Relaxed structures from a DFT study of F at the Σ5 (310)[001] symmetric tilt grain boundary in fcc Ir

They can include metastable forms and reference structures, such as a clean host or a free molecule. Learned potentials proposed many of the starting structures, and made any amorphous part.

A periodic cell (FIr175), relaxed in r2SCAN with the first 24 atoms held:
176
Lattice="7.69 6.0794 0 -7.69 6.0794 0 0 0 27.5599" pbc="T T T"
Ir -0.961 2.527 0.591
Ir 2.884 2.526 0.591
Ir -0.961 8.606 0.591
Ir 2.884 8.606 0.591
Ir -6.729 6.672 1.089
Ir -2.884 6.672 1.089
Ir 0.961 6.672 1.089
Ir 4.806 6.672 1.089
Ir -4.806 4.866 1.811
Ir -0.961 4.866 1.811
Ir 2.884 4.866 1.811
Ir -0.961 10.945 1.811
Ir -0.961 1.826 25.749
Ir -4.806 7.905 25.749
Ir -0.961 7.905 25.749
Ir 2.884 7.905 25.749
Ir -2.884 3.633 26.471
Ir 0.961 3.632 26.471
Ir -2.884 9.712 26.471
Ir 0.961 9.712 26.471
Ir -4.806 5.566 26.968
Ir -0.961 5.566 26.968
Ir 2.884 5.566 26.968
Ir 6.729 5.566 26.968
Ir -2.882 3.015 2.316
Ir 0.961 3.015 2.316
Ir -2.883 9.096 2.314
Ir 0.962 9.096 2.313
Ir -0.962 1.218 2.919
Ir -4.806 7.301 2.913
Ir -0.961 7.3 2.913
Ir 2.883 7.301 2.913
Ir -6.728 5.446 3.54
Ir -2.885 5.447 3.54
Ir 0.959 5.448 3.54
Ir 4.803 5.446 3.541
Ir -0.964 3.633 4.187
Ir 2.881 3.633 4.186
Ir -0.963 9.715 4.188
Ir 2.882 9.712 4.187
Ir 0.96 1.821 4.756
Ir -2.883 7.901 4.756
Ir 0.958 7.901 4.756
Ir 4.805 7.899 4.756
Ir -4.804 6.068 5.357
Ir -0.963 6.07 5.359
Ir 2.879 6.068 5.357
Ir 6.728 6.066 5.371
Ir -2.886 4.251 5.977
Ir 0.959 4.251 5.978
Ir 4.803 4.253 5.978
Ir 0.96 10.332 5.977
Ir -0.963 2.407 6.602
Ir 2.887 2.411 6.602
Ir -0.964 8.487 6.608
Ir 2.876 8.491 6.603
Ir -6.718 6.699 7.183
Ir -2.883 6.691 7.177
Ir 0.956 6.692 7.177
Ir 4.789 6.698 7.183
Ir -4.81 4.847 7.801
Ir -0.964 4.849 7.801
Ir 2.883 4.848 7.802
Ir -0.963 10.936 7.789
Ir -2.888 3.034 8.415
Ir 0.959 3.033 8.414
Ir -2.879 9.114 8.428
Ir 0.95 9.114 8.429
Ir -0.964 1.205 9.031
Ir -4.802 7.282 9.02
Ir 2.874 7.282 9.02
Ir -0.965 7.289 9.053
Ir -6.733 5.465 9.588
Ir -2.883 5.469 9.592
Ir 0.956 5.469 9.592
Ir 4.807 5.465 9.589
Ir -0.965 3.638 10.234
Ir 2.878 3.65 10.23
Ir 2.883 9.73 10.231
Ir -0.964 9.732 10.257
Ir 0.96 1.795 10.863
Ir -2.861 7.879 10.891
Ir 0.928 7.879 10.892
Ir 4.799 7.875 10.862
Ir -0.966 6.068 11.445
Ir -4.802 6.085 11.464
Ir 2.869 6.085 11.463
Ir 6.723 6.057 11.466
Ir -2.887 4.229 11.963
Ir 0.954 4.229 11.962
Ir 4.751 4.254 11.956
Ir 1.004 10.332 11.957
Ir -0.965 2.432 12.687
Ir 2.91 2.414 12.68
Ir 2.849 8.493 12.681
Ir -6.729 6.58 13.19
Ir -2.887 6.559 13.174
Ir 0.959 6.558 13.175
Ir 4.8 6.58 13.189
F -0.973 8.939 13.37
Ir -2.888 3.546 14.363
Ir 0.964 3.546 14.363
Ir -2.856 9.659 14.366
Ir 0.93 9.66 14.366
Ir -0.964 5.494 14.842
Ir -4.834 5.465 14.871
Ir 2.906 5.465 14.873
Ir 6.727 5.537 14.887
Ir 0.959 1.22 15.593
Ir -2.883 7.298 15.556
Ir 0.952 7.299 15.556
Ir 4.801 7.299 15.593
Ir -0.964 3.073 16.091
Ir 2.896 3.061 16.075
Ir 2.866 9.14 16.075
Ir -0.964 9.159 16.161
Ir -2.89 4.865 16.679
Ir 0.961 4.866 16.68
Ir 4.802 4.873 16.709
Ir 0.96 10.952 16.71
Ir -4.809 6.717 17.32
Ir -0.964 6.71 17.302
Ir 2.881 6.716 17.32
Ir 6.726 6.723 17.329
Ir -2.89 2.455 17.959
Ir 0.966 2.454 17.959
Ir -2.884 8.522 17.96
Ir 0.961 8.521 17.959
Ir -4.807 4.258 18.53
Ir -0.963 4.261 18.528
Ir 2.881 4.258 18.531
Ir -0.963 10.346 18.551
Ir -6.73 6.093 19.141
Ir -2.886 6.089 19.131
Ir 0.958 6.089 19.132
Ir 4.802 6.092 19.14
Ir -0.963 1.829 19.759
Ir -4.808 7.905 19.755
Ir -0.962 7.902 19.753
Ir 2.883 7.905 19.755
Ir -2.884 3.667 20.38
Ir 0.958 3.667 20.38
Ir -2.888 9.745 20.384
Ir 0.963 9.745 20.384
Ir -4.805 5.461 20.953
Ir -0.962 5.461 20.952
Ir 2.881 5.461 20.953
Ir 6.728 5.463 20.955
Ir 0.958 1.224 21.583
Ir -2.885 7.302 21.579
Ir 0.96 7.302 21.579
Ir 4.807 7.303 21.582
Ir -0.961 3.039 22.202
Ir 2.882 3.036 22.199
Ir -0.961 9.116 22.198
Ir 2.886 9.116 22.199
Ir -2.884 4.868 22.802
Ir 0.961 4.868 22.802
Ir 4.806 4.867 22.803
Ir 0.961 10.946 22.803
Ir -4.809 6.68 23.369
Ir -0.963 6.68 23.37
Ir 2.883 6.68 23.37
Ir 6.727 6.681 23.373
Ir -2.884 2.413 24.021
Ir 0.961 2.413 24.021
Ir -2.884 8.491 24.018
Ir 0.961 8.49 24.019
Ir -4.805 4.263 24.645
Ir -0.96 4.265 24.645
Ir 2.884 4.264 24.645
Ir -0.96 10.342 24.644
Ir -6.728 6.057 25.243
Ir -2.883 6.058 25.244
Ir 0.962 6.058 25.244
Ir 4.807 6.057 25.243

A periodic cell (FIr176), relaxed in r2SCAN with the first 24 atoms held:
177
Lattice="7.69 6.0794 0 -7.69 6.0794 0 0 0 27.5599" pbc="T T T"
Ir -0.961 2.527 0.591
Ir 2.884 2.526 0.591
Ir -0.961 8.606 0.591
Ir 2.884 8.606 0.591
Ir -6.729 6.672 1.089
Ir -2.884 6.672 1.089
Ir 0.961 6.672 1.089
Ir 4.806 6.672 1.089
Ir -4.806 4.866 1.811
Ir -0.961 4.866 1.811
Ir 2.884 4.866 1.811
Ir -0.961 10.945 1.811
Ir -0.961 1.826 25.749
Ir -4.806 7.905 25.749
Ir -0.961 7.905 25.749
Ir 2.884 7.905 25.749
Ir -2.884 3.633 26.471
Ir 0.961 3.632 26.471
Ir -2.884 9.712 26.471
Ir 0.961 9.712 26.471
Ir -4.806 5.566 26.968
Ir -0.961 5.566 26.968
Ir 2.884 5.566 26.968
Ir 6.729 5.566 26.968
Ir -2.883 3.015 2.307
Ir 0.962 3.014 2.31
Ir -2.883 9.093 2.31
Ir 0.962 9.094 2.307
Ir -0.962 1.219 2.908
Ir -4.806 7.297 2.909
Ir -0.962 7.297 2.908
Ir 2.884 7.297 2.906
Ir -6.729 5.442 3.534
Ir -2.887 5.443 3.534
Ir 0.958 5.443 3.532
Ir 4.807 5.443 3.532
Ir -0.965 3.626 4.178
Ir 2.882 3.628 4.18
Ir -0.961 9.705 4.177
Ir 2.882 9.707 4.175
Ir 0.962 1.813 4.747
Ir -2.886 7.893 4.747
Ir 0.963 7.893 4.743
Ir 4.802 7.893 4.743
Ir -4.808 6.059 5.35
Ir -0.967 6.06 5.346
Ir 2.883 6.06 5.348
Ir 6.732 6.061 5.345
Ir -2.889 4.241 5.967
Ir 0.955 4.244 5.961
Ir 4.809 4.244 5.961
Ir 0.963 10.321 5.966
Ir -0.961 2.402 6.586
Ir 2.882 2.391 6.591
Ir -0.965 8.481 6.585
Ir 2.882 8.479 6.583
Ir -6.73 6.678 7.164
Ir -2.887 6.678 7.165
Ir 0.946 6.687 7.16
Ir 4.817 6.688 7.16
Ir -4.809 4.835 7.793
Ir -0.972 4.835 7.787
Ir 2.883 4.848 7.751
Ir -0.955 10.915 7.786
Ir -2.888 3.021 8.4
Ir 0.96 3.016 8.402
Ir -2.888 9.095 8.403
Ir 0.958 9.101 8.4
Ir -0.965 1.188 8.998
Ir -4.81 7.275 9.044
Ir -0.963 7.268 8.997
Ir 2.881 7.278 8.998
Ir 0.968 5.451 9.545
Ir 4.795 5.451 9.545
Ir -6.717 5.458 9.592
Ir -2.9 5.458 9.592
Ir 2.882 3.67 10.124
Ir -0.964 3.627 10.21
Ir -0.963 9.707 10.21
Ir 2.88 9.705 10.223
Ir 0.941 1.778 10.845
Ir 0.964 7.85 10.842
Ir 4.798 7.849 10.842
Ir -2.873 7.858 10.845
Ir -0.933 6.041 11.422
Ir 6.691 6.041 11.424
Ir 2.879 6.078 11.414
Ir -4.81 6.095 11.468
Ir -2.881 4.184 11.938
Ir 0.902 4.242 11.937
Ir 4.857 4.242 11.937
Ir 0.947 10.264 11.939
F 2.875 3.395 12.639
Ir -0.961 2.396 12.671
Ir -0.969 8.475 12.67
Ir 2.881 8.492 12.679
Ir -6.854 6.449 13.177
Ir -2.762 6.446 13.178
Ir 0.965 6.559 13.189
Ir 4.795 6.56 13.189
Ir -4.807 7.823 13.88
Ir -2.897 3.562 14.371
Ir 0.834 3.619 14.402
Ir 0.972 9.641 14.371
Ir -2.764 9.697 14.402
Ir -4.811 5.462 14.867
Ir -0.97 5.509 14.928
Ir 2.88 5.548 14.889
Ir 6.731 5.509 14.927
Ir 0.939 1.251 15.569
Ir -2.871 7.329 15.569
Ir 0.962 7.309 15.598
Ir 4.797 7.309 15.598
Ir -0.999 3.069 16.14
Ir 2.88 3.144 16.103
Ir -0.931 9.148 16.14
Ir 2.881 9.125 16.13
Ir -2.897 4.87 16.715
Ir 0.959 4.883 16.733
Ir 4.803 4.884 16.731
Ir 0.967 10.949 16.713
Ir -4.809 6.726 17.343
Ir -0.962 6.722 17.337
Ir 6.724 6.723 17.337
Ir 2.881 6.702 17.356
Ir -2.886 2.456 17.982
Ir 0.963 2.462 17.977
Ir -2.888 8.541 17.977
Ir 0.962 8.535 17.981
Ir -4.809 4.264 18.548
Ir -0.97 4.274 18.557
Ir 2.881 4.267 18.57
Ir -0.957 10.354 18.557
Ir -6.728 6.101 19.146
Ir -2.891 6.101 19.146
Ir 0.968 6.095 19.175
Ir 4.795 6.095 19.174
Ir -0.958 1.831 19.77
Ir -4.808 7.912 19.768
Ir -0.966 7.91 19.77
Ir 2.883 7.912 19.778
Ir -2.884 3.671 20.397
Ir 0.959 3.674 20.396
Ir -2.884 9.753 20.396
Ir 0.958 9.75 20.396
Ir -4.808 5.463 20.965
Ir -0.965 5.469 20.966
Ir 2.883 5.476 20.987
Ir 6.731 5.469 20.967
Ir 0.962 1.226 21.591
Ir -2.886 7.306 21.591
Ir 0.955 7.311 21.598
Ir 4.81 7.311 21.598
Ir -0.96 3.044 22.213
Ir 2.884 3.04 22.208
Ir -0.962 9.124 22.213
Ir 2.885 9.121 22.212
Ir -2.884 4.871 22.812
Ir 0.962 4.872 22.814
Ir 4.805 4.873 22.814
Ir 0.961 10.95 22.812
Ir -4.808 6.682 23.378
Ir -0.964 6.683 23.379
Ir 2.882 6.685 23.385
Ir 6.728 6.683 23.38
Ir -2.883 2.417 24.03
Ir 0.961 2.414 24.024
Ir -2.884 8.493 24.025
Ir 0.961 8.496 24.029
Ir -4.806 4.266 24.651
Ir -0.961 4.266 24.652
Ir 2.885 4.265 24.651
Ir -0.959 10.345 24.652
Ir -6.728 6.06 25.249
Ir -2.883 6.061 25.249
Ir 0.962 6.06 25.25
Ir 4.808 6.059 25.25

A periodic cell (FIr175), relaxed in r2SCAN with the first 24 atoms held:
176
Lattice="7.69 6.0794 0 -7.69 6.0794 0 0 0 27.5599" pbc="T T T"
Ir -0.961 2.527 0.591
Ir 2.884 2.526 0.591
Ir -0.961 8.606 0.591
Ir 2.884 8.606 0.591
Ir -6.729 6.672 1.089
Ir -2.884 6.672 1.089
Ir 0.961 6.672 1.089
Ir 4.806 6.672 1.089
Ir -4.806 4.866 1.811
Ir -0.961 4.866 1.811
Ir 2.884 4.866 1.811
Ir -0.961 10.945 1.811
Ir -0.961 1.826 25.749
Ir -4.806 7.905 25.749
Ir -0.961 7.905 25.749
Ir 2.884 7.905 25.749
Ir -2.884 3.633 26.471
Ir 0.961 3.632 26.471
Ir -2.884 9.712 26.471
Ir 0.961 9.712 26.471
Ir -4.806 5.566 26.968
Ir -0.961 5.566 26.968
Ir 2.884 5.566 26.968
Ir 6.729 5.566 26.968
Ir -2.884 3.021 2.315
Ir 0.961 3.02 2.317
Ir -2.884 9.099 2.32
Ir 0.96 9.1 2.318
Ir -0.964 1.226 2.916
Ir -4.808 7.306 2.914
Ir -0.963 7.306 2.915
Ir 2.882 7.306 2.915
Ir -6.734 5.454 3.541
Ir -2.888 5.455 3.541
Ir 0.958 5.455 3.54
Ir 4.802 5.454 3.542
Ir -0.967 3.644 4.188
Ir 2.877 3.645 4.189
Ir -0.966 9.723 4.193
Ir 2.879 9.723 4.189
Ir 0.956 1.832 4.757
Ir -2.889 7.912 4.762
Ir 0.956 7.912 4.759
Ir 4.802 7.912 4.758
Ir -4.812 6.083 5.36
Ir -0.965 6.083 5.361
Ir 2.88 6.082 5.359
Ir 6.72 6.08 5.362
Ir -2.889 4.269 5.981
Ir 0.951 4.269 5.979
Ir 4.795 4.264 5.995
Ir 0.958 10.347 5.981
Ir -0.973 2.43 6.606
Ir 2.873 2.431 6.607
Ir -0.969 8.509 6.612
Ir 2.879 8.507 6.607
Ir -6.739 6.714 7.172
Ir -2.892 6.711 7.18
Ir 0.953 6.714 7.179
Ir 4.796 6.712 7.181
Ir -4.811 4.872 7.804
Ir -0.971 4.875 7.81
Ir 2.86 4.876 7.817
Ir -0.958 10.954 7.817
Ir -2.893 3.061 8.429
Ir 0.946 3.06 8.418
Ir -2.895 9.14 8.425
Ir 0.951 9.133 8.423
Ir -0.972 1.23 9.021
Ir -4.817 7.309 9.023
Ir -0.977 7.303 9.044
Ir 2.87 7.31 9.026
Ir -6.734 5.498 9.596
Ir -2.892 5.503 9.63
Ir 0.94 5.503 9.608
Ir 4.794 5.512 9.603
Ir 2.869 3.681 10.24
Ir -0.969 9.751 10.244
Ir -0.976 3.699 10.257
Ir 2.88 9.77 10.253
Ir 0.943 1.84 10.854
Ir -2.905 7.906 10.866
Ir 0.946 7.916 10.867
Ir 4.794 7.917 10.871
Ir -4.837 6.105 11.413
Ir -1.01 6.123 11.511
Ir 2.866 6.125 11.47
Ir 6.715 6.119 11.455
Ir -2.896 4.274 11.982
Ir 0.961 4.267 11.981
Ir 4.795 4.254 11.957
Ir 0.938 10.345 11.984
Ir -0.971 2.45 12.695
Ir 2.842 2.525 12.662
Ir 2.871 8.524 12.686
Ir -0.983 8.571 12.691
Ir -6.741 6.617 13.172
Ir 0.931 6.619 13.186
Ir 4.797 6.593 13.19
F -3.665 6.713 13.804
Ir -2.89 3.529 14.359
Ir 0.965 3.516 14.375
Ir 0.95 9.57 14.372
Ir -2.864 9.662 14.362
Ir -4.92 5.33 14.86
Ir -0.898 5.427 14.883
Ir 2.883 5.471 14.861
Ir 6.744 5.481 14.862
Ir 0.973 1.182 15.589
Ir -2.753 7.334 15.552
Ir 0.976 7.257 15.604
Ir 4.811 7.258 15.599
Ir -0.966 3.029 16.085
Ir 2.902 3.034 16.076
Ir -0.949 9.13 16.104
Ir 2.898 9.091 16.103
Ir 0.97 4.823 16.695
Ir 4.81 4.837 16.699
Ir -2.879 4.856 16.654
Ir 0.969 10.902 16.692
Ir -4.789 6.69 17.296
Ir -0.95 6.673 17.314
Ir 2.891 6.674 17.332
Ir 6.736 6.682 17.325
Ir -2.877 8.485 17.942
Ir -2.875 2.419 17.965
Ir 0.974 2.415 17.957
Ir 0.97 8.496 17.973
Ir -4.791 4.238 18.528
Ir -0.96 4.235 18.53
Ir 2.886 4.226 18.532
Ir -0.954 10.309 18.536
Ir -6.72 6.063 19.13
Ir -2.88 6.063 19.127
Ir 0.975 6.061 19.147
Ir 4.814 6.063 19.142
Ir -0.954 1.804 19.753
Ir -4.797 7.88 19.75
Ir -0.955 7.879 19.755
Ir 2.892 7.882 19.757
Ir -2.878 3.645 20.381
Ir 0.962 3.643 20.379
Ir -2.879 9.716 20.376
Ir 0.97 9.724 20.382
Ir 6.74 5.44 20.95
Ir -4.799 5.441 20.951
Ir -0.956 5.441 20.954
Ir 2.894 5.437 20.955
Ir 0.966 1.204 21.577
Ir -2.88 7.281 21.578
Ir 0.965 7.285 21.58
Ir 4.813 7.283 21.581
Ir -0.957 3.022 22.201
Ir 2.889 3.02 22.193
Ir -0.955 9.102 22.199
Ir 2.891 9.102 22.201
Ir -2.88 4.854 22.803
Ir 0.965 4.853 22.802
Ir 4.811 4.855 22.803
Ir 0.967 10.933 22.803
Ir -4.803 6.669 23.37
Ir -0.958 6.668 23.37
Ir 2.886 6.668 23.37
Ir 6.732 6.668 23.37
Ir -2.881 2.402 24.019
Ir 0.965 2.401 24.016
Ir -2.881 8.481 24.017
Ir 0.963 8.482 24.018
Ir -4.803 4.257 24.646
Ir -0.958 4.256 24.645
Ir 2.886 4.256 24.643
Ir -0.957 10.336 24.643
Ir -6.726 6.053 25.243
Ir -2.882 6.052 25.243
Ir 0.964 6.051 25.243
Ir 4.808 6.051 25.243

A periodic cell (FIr175), relaxed in r2SCAN with the first 24 atoms held:
176
Lattice="7.69 6.0794 0 -7.69 6.0794 0 0 0 27.5599" pbc="T T T"
Ir -0.961 2.527 0.591
Ir 2.884 2.526 0.591
Ir -0.961 8.606 0.591
Ir 2.884 8.606 0.591
Ir -6.729 6.672 1.089
Ir -2.884 6.672 1.089
Ir 0.961 6.672 1.089
Ir 4.806 6.672 1.089
Ir -4.806 4.866 1.811
Ir -0.961 4.866 1.811
Ir 2.884 4.866 1.811
Ir -0.961 10.945 1.811
Ir -0.961 1.826 25.749
Ir -4.806 7.905 25.749
Ir -0.961 7.905 25.749
Ir 2.884 7.905 25.749
Ir -2.884 3.633 26.471
Ir 0.961 3.632 26.471
Ir -2.884 9.712 26.471
Ir 0.961 9.712 26.471
Ir -4.806 5.566 26.968
Ir -0.961 5.566 26.968
Ir 2.884 5.566 26.968
Ir 6.729 5.566 26.968
Ir -2.882 3.017 2.318
Ir 0.962 3.021 2.316
Ir -2.882 9.098 2.316
Ir 0.962 9.1 2.316
Ir -0.957 1.224 2.915
Ir -4.806 7.306 2.914
Ir -0.961 7.305 2.914
Ir 2.881 7.304 2.916
Ir -6.73 5.453 3.541
Ir -2.886 5.454 3.539
Ir 0.96 5.453 3.541
Ir 4.805 5.455 3.544
Ir -0.965 3.641 4.187
Ir 2.882 3.644 4.19
Ir -0.963 9.723 4.19
Ir 2.883 9.72 4.187
Ir 0.963 1.83 4.757
Ir -2.884 7.911 4.759
Ir 0.959 7.909 4.756
Ir 4.805 7.906 4.776
Ir -4.805 6.08 5.358
Ir -0.963 6.08 5.358
Ir 2.885 6.08 5.363
Ir 6.725 6.08 5.363
Ir -2.884 4.264 5.975
Ir 0.96 4.267 5.978
Ir 4.805 4.258 5.984
Ir 0.96 10.346 5.978
Ir -0.949 2.432 6.614
Ir 2.885 2.425 6.608
Ir -0.963 8.504 6.608
Ir 2.868 8.511 6.614
Ir -6.731 6.704 7.176
Ir -2.886 6.711 7.18
Ir 0.96 6.705 7.176
Ir 4.805 6.704 7.187
Ir -4.807 4.873 7.801
Ir -0.963 4.873 7.801
Ir 2.888 4.863 7.814
Ir -0.969 10.942 7.815
Ir -2.886 3.07 8.427
Ir 0.958 3.053 8.415
Ir 0.96 9.133 8.415
Ir -2.886 9.14 8.459
Ir -0.966 1.218 9.013
Ir -4.802 7.307 9.028
Ir -0.97 7.307 9.028
Ir 2.884 7.298 9.014
Ir -6.735 5.494 9.595
Ir -2.886 5.503 9.604
Ir 0.964 5.494 9.595
Ir 4.804 5.472 9.615
Ir -0.958 3.676 10.237
Ir 2.876 9.757 10.237
Ir 2.894 3.671 10.269
Ir -0.976 9.751 10.268
Ir 0.964 1.833 10.863
Ir -2.887 7.934 10.875
Ir 0.952 7.912 10.862
Ir 4.803 7.889 10.851
Ir 2.846 6.151 11.418
Ir 6.758 6.15 11.418
Ir -4.812 6.105 11.463
Ir -0.963 6.105 11.464
Ir -2.888 4.263 11.968
Ir 0.996 4.26 11.967
Ir 0.919 10.34 11.967
F 4.801 4.6 12.558
Ir 2.85 2.397 12.686
Ir -0.957 2.469 12.682
Ir -0.933 8.474 12.688
Ir 2.873 8.548 12.683
Ir -6.735 6.592 13.191
Ir -2.887 6.618 13.186
Ir 0.962 6.591 13.191
Ir 4.804 6.616 13.168
Ir -2.886 9.507 14.265
Ir -2.886 3.523 14.366
Ir 0.961 3.536 14.372
Ir 0.958 9.616 14.373
Ir 6.733 5.461 14.849
Ir -4.799 5.462 14.867
Ir -0.975 5.462 14.868
Ir 2.873 5.461 14.85
Ir 0.949 1.189 15.591
Ir -2.888 7.28 15.605
Ir 0.965 7.268 15.59
Ir 4.802 7.273 15.586
Ir -0.964 3.039 16.094
Ir 2.886 3.039 16.089
Ir -0.972 9.119 16.089
Ir 2.88 9.118 16.094
Ir -2.887 4.827 16.691
Ir 0.957 4.838 16.692
Ir 4.803 4.83 16.663
Ir 0.959 10.917 16.692
Ir -4.808 6.69 17.317
Ir -0.965 6.689 17.317
Ir 2.882 6.685 17.314
Ir 6.725 6.685 17.314
Ir -2.885 2.417 17.966
Ir 0.964 2.424 17.961
Ir -2.884 8.508 17.967
Ir 0.956 8.504 17.96
Ir -4.81 4.237 18.531
Ir -0.962 4.237 18.532
Ir 2.881 4.236 18.528
Ir -0.964 10.316 18.528
Ir -6.732 6.069 19.137
Ir -2.887 6.069 19.135
Ir 0.958 6.069 19.137
Ir 4.803 6.063 19.122
Ir -0.96 1.804 19.752
Ir -4.807 7.885 19.756
Ir -0.962 7.885 19.756
Ir 2.88 7.883 19.752
Ir -2.885 3.646 20.379
Ir 0.96 3.649 20.381
Ir -2.886 9.728 20.381
Ir 0.959 9.728 20.381
Ir -4.806 5.444 20.953
Ir -0.963 5.444 20.953
Ir 2.883 5.444 20.952
Ir 6.727 5.444 20.952
Ir 0.961 1.208 21.58
Ir -2.886 7.287 21.581
Ir 0.958 7.287 21.58
Ir 4.805 7.285 21.573
Ir -0.961 3.024 22.197
Ir 2.884 3.025 22.2
Ir -0.962 9.105 22.2
Ir 2.883 9.103 22.197
Ir -2.884 4.856 22.802
Ir 0.962 4.857 22.802
Ir 4.806 4.857 22.802
Ir 0.96 10.936 22.801
Ir -4.808 6.67 23.371
Ir -0.964 6.67 23.371
Ir 2.882 6.671 23.37
Ir 6.727 6.67 23.37
Ir -2.884 2.404 24.018
Ir 0.961 2.404 24.018
Ir -2.884 8.483 24.018
Ir 0.961 8.483 24.018
Ir -4.806 4.258 24.644
Ir -0.96 4.257 24.643
Ir 2.885 4.258 24.645
Ir -0.961 10.338 24.644
Ir -6.728 6.053 25.242
Ir -2.883 6.052 25.243
Ir 0.962 6.054 25.243
Ir 4.807 6.055 25.243

A periodic cell (FIr176), relaxed in r2SCAN with the first 24 atoms held:
177
Lattice="7.69 6.0794 0 -7.69 6.0794 0 0 0 27.5599" pbc="T T T"
Ir -0.961 2.527 0.591
Ir 2.884 2.526 0.591
Ir -0.961 8.606 0.591
Ir 2.884 8.606 0.591
Ir -6.729 6.672 1.089
Ir -2.884 6.672 1.089
Ir 0.961 6.672 1.089
Ir 4.806 6.672 1.089
Ir -4.806 4.866 1.811
Ir -0.961 4.866 1.811
Ir 2.884 4.866 1.811
Ir -0.961 10.945 1.811
Ir -0.961 1.826 25.749
Ir -4.806 7.905 25.749
Ir -0.961 7.905 25.749
Ir 2.884 7.905 25.749
Ir -2.884 3.633 26.471
Ir 0.961 3.632 26.471
Ir -2.884 9.712 26.471
Ir 0.961 9.712 26.471
Ir -4.806 5.566 26.968
Ir -0.961 5.566 26.968
Ir 2.884 5.566 26.968
Ir 6.729 5.566 26.968
Ir -2.883 3.02 2.309
Ir 0.963 3.018 2.311
Ir -2.882 9.098 2.311
Ir 0.963 9.099 2.309
Ir -0.96 1.225 2.909
Ir -4.805 7.302 2.911
Ir -0.96 7.304 2.909
Ir 2.885 7.303 2.908
Ir -6.728 5.451 3.536
Ir -2.885 5.451 3.536
Ir 0.96 5.451 3.534
Ir 4.807 5.451 3.533
Ir -0.961 3.64 4.18
Ir 2.883 3.638 4.181
Ir -0.961 9.718 4.18
Ir 2.883 9.718 4.181
Ir 0.961 1.826 4.749
Ir -2.883 7.906 4.75
Ir 0.961 7.908 4.747
Ir 4.809 7.909 4.746
Ir 2.887 6.082 5.336
Ir 6.731 6.075 5.35
Ir -4.806 6.075 5.353
Ir -0.961 6.075 5.35
Ir -2.884 4.259 5.971
Ir 0.961 4.26 5.969
Ir 4.807 4.261 5.965
Ir 0.963 10.339 5.97
Ir -0.958 2.421 6.594
Ir 2.884 2.417 6.595
Ir -0.96 8.498 6.593
Ir 2.886 8.499 6.592
Ir -6.729 6.702 7.169
Ir -2.883 6.701 7.166
Ir 0.964 6.702 7.162
Ir 4.807 6.703 7.161
Ir -4.805 4.862 7.795
Ir -0.961 4.861 7.792
Ir 2.882 4.867 7.761
Ir -0.958 10.941 7.788
Ir -2.884 3.047 8.41
Ir 0.968 3.046 8.41
Ir -2.887 9.128 8.402
Ir 0.964 9.127 8.409
Ir -0.965 1.216 9.008
Ir -4.804 7.293 9.016
Ir -0.956 7.293 9.005
Ir 2.884 7.296 9.007
Ir -6.725 5.485 9.587
Ir -2.883 5.482 9.588
Ir 0.97 5.48 9.569
Ir 4.801 5.484 9.564
Ir -0.958 3.662 10.226
Ir 2.892 3.682 10.222
Ir -0.96 9.743 10.212
Ir 2.89 9.753 10.233
Ir -2.867 7.892 10.843
Ir 0.968 7.887 10.845
Ir 4.797 7.898 10.847
Ir 0.971 1.821 10.865
Ir -0.939 6.094 11.429
Ir 6.695 6.1 11.424
Ir -4.812 6.102 11.453
Ir 2.881 6.114 11.453
Ir 4.829 4.28 11.945
Ir 0.954 10.302 11.943
Ir -2.877 4.248 11.966
Ir 0.953 4.261 11.954
Ir 2.95 2.603 12.582
Ir -0.962 2.446 12.672
Ir -0.948 8.527 12.669
Ir 2.877 8.527 12.675
Ir -6.895 6.491 13.162
Ir -2.788 6.569 13.171
Ir 0.961 6.591 13.191
Ir 4.797 6.598 13.193
F -5.085 7.394 14.202
Ir -2.865 3.496 14.369
Ir 0.921 3.604 14.38
Ir -2.876 9.625 14.371
Ir 0.958 9.609 14.365
Ir -4.741 5.308 14.925
Ir 6.693 5.449 14.9
Ir -0.968 5.477 14.893
Ir 2.876 5.479 14.879
Ir 0.823 1.222 15.621
Ir -2.827 7.273 15.606
Ir 0.959 7.275 15.604
Ir 4.787 7.265 15.61
Ir -0.976 3.053 16.126
Ir -0.965 9.119 16.109
Ir 2.881 9.105 16.102
Ir 2.877 3.103 16.159
Ir -2.876 4.83 16.721
Ir 4.796 4.838 16.716
Ir 0.952 4.853 16.724
Ir 0.956 10.923 16.694
Ir -4.818 6.703 17.309
Ir 2.877 6.676 17.347
Ir 6.71 6.687 17.345
Ir -0.953 6.694 17.35
Ir -2.892 2.421 17.987
Ir 0.96 2.431 17.985
Ir -2.894 8.506 17.974
Ir 0.962 8.507 17.98
Ir -4.813 4.243 18.546
Ir -0.964 10.323 18.548
Ir -0.969 4.241 18.557
Ir 2.876 4.237 18.575
Ir -6.73 6.072 19.143
Ir -2.894 6.076 19.143
Ir 0.955 6.073 19.165
Ir 4.793 6.068 19.165
Ir -0.968 1.808 19.771
Ir -4.81 7.888 19.77
Ir -0.962 7.892 19.769
Ir 2.878 7.889 19.771
Ir -2.891 3.652 20.395
Ir 0.955 3.651 20.404
Ir -2.886 9.731 20.398
Ir 0.957 9.732 20.393
Ir -4.809 5.448 20.962
Ir -0.971 5.449 20.966
Ir 2.875 5.446 20.979
Ir 6.728 5.448 20.965
Ir 0.957 1.209 21.59
Ir -2.886 7.289 21.589
Ir 0.957 7.291 21.596
Ir 4.801 7.289 21.593
Ir -0.964 3.027 22.209
Ir 2.883 3.024 22.21
Ir -0.963 9.108 22.209
Ir 2.881 9.107 22.21
Ir -2.887 4.858 22.812
Ir 0.958 4.86 22.815
Ir 4.805 4.86 22.814
Ir 0.96 10.938 22.811
Ir -4.809 6.67 23.378
Ir -0.966 6.673 23.38
Ir 2.879 6.674 23.383
Ir 6.726 6.672 23.379
Ir -2.885 2.406 24.025
Ir 0.96 2.405 24.024
Ir -2.885 8.485 24.024
Ir 0.959 8.486 24.026
Ir -0.962 4.259 24.649
Ir 2.884 4.259 24.65
Ir -4.806 4.259 24.65
Ir -0.961 10.339 24.65
Ir -6.728 6.054 25.248
Ir -2.884 6.054 25.249
Ir 4.807 6.056 25.249
Ir 0.961 6.055 25.25
